Relaxed surfaces of PbSc2Te4 (P2/m)

Miller indices refer to the conventional cell with roughly a = 7.2 Å, b = 4.2 Å, c = 7.7 Å, beta = 107.4°. A slab's termination, or an adsorbate's site, needn't be the most stable one. Unless it was free, the lattice is the bulk crystal's, which may come from another functional.

A (001) slab (4 Pb, 8 Sc and 16 Te atoms), relaxed in r2SCAN:
28
Lattice="7.2444 0 0 0 8.486 0 0 0 29.8895" pbc="T T F"
Pb 0.019 0 7.892
Te 4.808 0 9.507
Te 1.313 2.151 9.495
Te 4.863 4.243 9.531
Te 1.313 6.335 9.495
Sc 2.348 0 11.196
Sc 6.085 2.176 11.16
Sc 2.567 4.243 11.216
Sc 6.085 6.31 11.16
Te 0.024 0 12.809
Te 0.108 4.243 12.825
Te 3.652 2.102 12.881
Te 3.652 6.385 12.881
Pb 4.957 4.243 14.888
Pb 4.899 0 15.001
Te 6.204 2.142 17.008
Te 6.204 6.345 17.008
Te 2.505 0 17.064
Te 2.588 4.243 17.081
Sc 0.046 0 18.673
Sc 3.772 2.067 18.73
Sc 0.264 4.243 18.694
Sc 3.772 6.419 18.73
Te 4.994 0 20.358
Te 1.299 2.092 20.395
Te 5.049 4.243 20.383
Te 1.299 6.394 20.395
Pb 2.593 4.243 21.997

A (001) slab (2 Pb, 4 Sc and 8 Te atoms), relaxed in r2SCAN with the first 5 atoms held:
14
Lattice="4.243 0 0 0 7.2444 0 0 0 27.8319" pbc="T T F"
Sc 0 2.464 11.197
Sc 2.122 6.086 11.197
Te 0 0.084 12.84
Te 2.122 3.638 12.887
Pb 0 4.928 14.945
Pb 0 7.016 7.557
Te 2.122 1.291 9.415
Te 0 4.831 9.478
Te 2.122 6.202 16.832
Te 0 2.517 16.857
Sc 2.122 3.735 18.578
Sc 0 0.165 18.675
Te 2.122 1.325 20.206
Te 0 4.96 20.155
